Relaxed crystal structures

Mn3Cu3Ge2 (P-6m2), relaxed in r2SCAN:
{"group": "P-6m2", "cell": {"a": 5.299, "c": 4.316}, "sites": [["Mn", "3j", 0.8341, 0.1659, 0], ["Ge", "1c", "1/3", "2/3", 0], ["Cu", "3k", 0.1641, 0.8359, 0.5], ["Ge", "1f", "2/3", "1/3", 0.5]]}

Mn3IrCu2 (C2/m), relaxed in r2SCAN:
{"group": "C2/m", "cell": {"a": 9.04, "b": 5.424, "c": 6.502, "beta": 92.31}, "sites": [["Mn", "4i", 0.1639, 0, 0.6633], ["Mn", "8j", 0.088, 0.2492, 0.3263], ["Ir", "4i", 0.3396, 0, 0.3355], ["Cu", "2a", 0, 0, 0], ["Cu", "2b", 0, 0.5, 0], ["Cu", "4e", 0.25, 0.25, 0]]}

Mn3IrCu4 (R-3m), relaxed in r2SCAN:
{"group": "R-3m", "cell": {"a": 5.263, "c": 12.911}, "sites": [["Ir", "3a", 0, 0, 0], ["Mn", "9e", 0.5, 0, 0], ["Cu", "3b", 0, 0, 0.5], ["Cu", "9d", 0.5, 0, 0.5]]}

MnCu2 (P-3m1), relaxed in r2SCAN:
{"group": "P-3m1", "cell": {"a": 2.61, "c": 6.326}, "sites": [["Mn", "1a", 0, 0, 0], ["Cu", "2d", "1/3", "2/3", 0.3385]]}

YMn3Cu2 (P6/mmm), relaxed in r2SCAN:
{"group": "P6/mmm", "cell": {"a": 5.225, "c": 4.214}, "sites": [["Y", "1a", 0, 0, 0], ["Cu", "2c", "1/3", "2/3", 0], ["Mn", "3g", 0.5, 0, 0.5]]}

Mn4IrCu3 (P4mm), relaxed in r2SCAN:
{"group": "P4mm", "cell": {"a": 3.809, "c": 7.279}, "sites": [["Cu", "2c", 0.5, 0, 0], ["Ir", "1a", 0, 0, 0.2598], ["Mn", "1b", 0.5, 0.5, 0.241], ["Mn", "2c", 0.5, 0, 0.5069], ["Cu", "1a", 0, 0, 0.7686], ["Mn", "1b", 0.5, 0.5, 0.7588]]}

Mn5Cu3 (P4/mmm), relaxed in r2SCAN:
{"group": "P4/mmm", "cell": {"a": 3.759, "c": 7.56}, "sites": [["Cu", "1a", 0, 0, 0], ["Mn", "1c", 0.5, 0.5, 0], ["Mn", "4i", 0, 0.5, 0.2565], ["Cu", "1b", 0, 0, 0.5], ["Cu", "1d", 0.5, 0.5, 0.5]]}

CaMn3Cu2 (P6/mmm), relaxed in r2SCAN:
{"group": "P6/mmm", "cell": {"a": 5.339, "c": 4.189}, "sites": [["Ca", "1a", 0, 0, 0], ["Cu", "2c", "1/3", "2/3", 0], ["Mn", "3g", 0.5, 0, 0.5]]}

Mn2RhCu3 (P4/mmm), relaxed in r2SCAN:
{"group": "P4/mmm", "cell": {"a": 3.769, "c": 10.785}, "sites": [["Mn", "2f", 0, 0.5, 0], ["Rh", "2g", 0, 0, 0.1756], ["Mn", "2h", 0.5, 0.5, 0.1812], ["Cu", "4i", 0, 0.5, 0.3483], ["Cu", "1b", 0, 0, 0.5], ["Cu", "1d", 0.5, 0.5, 0.5]]}

Mn2RhCu4 (Cmmm), relaxed in r2SCAN:
{"group": "Cmmm", "cell": {"a": 3.768, "b": 24.81, "c": 3.768}, "sites": [["Mn", "2b", 0.5, 0, 0], ["Mn", "2d", 0, 0, 0.5], ["Rh", "4i", 0, 0.0764, 0], ["Mn", "4j", 0, 0.4213, 0.5], ["Cu", "4j", 0, 0.1514, 0.5], ["Cu", "4i", 0, 0.3486, 0], ["Cu", "4i", 0, 0.217, 0], ["Cu", "4j", 0, 0.2828, 0.5]]}
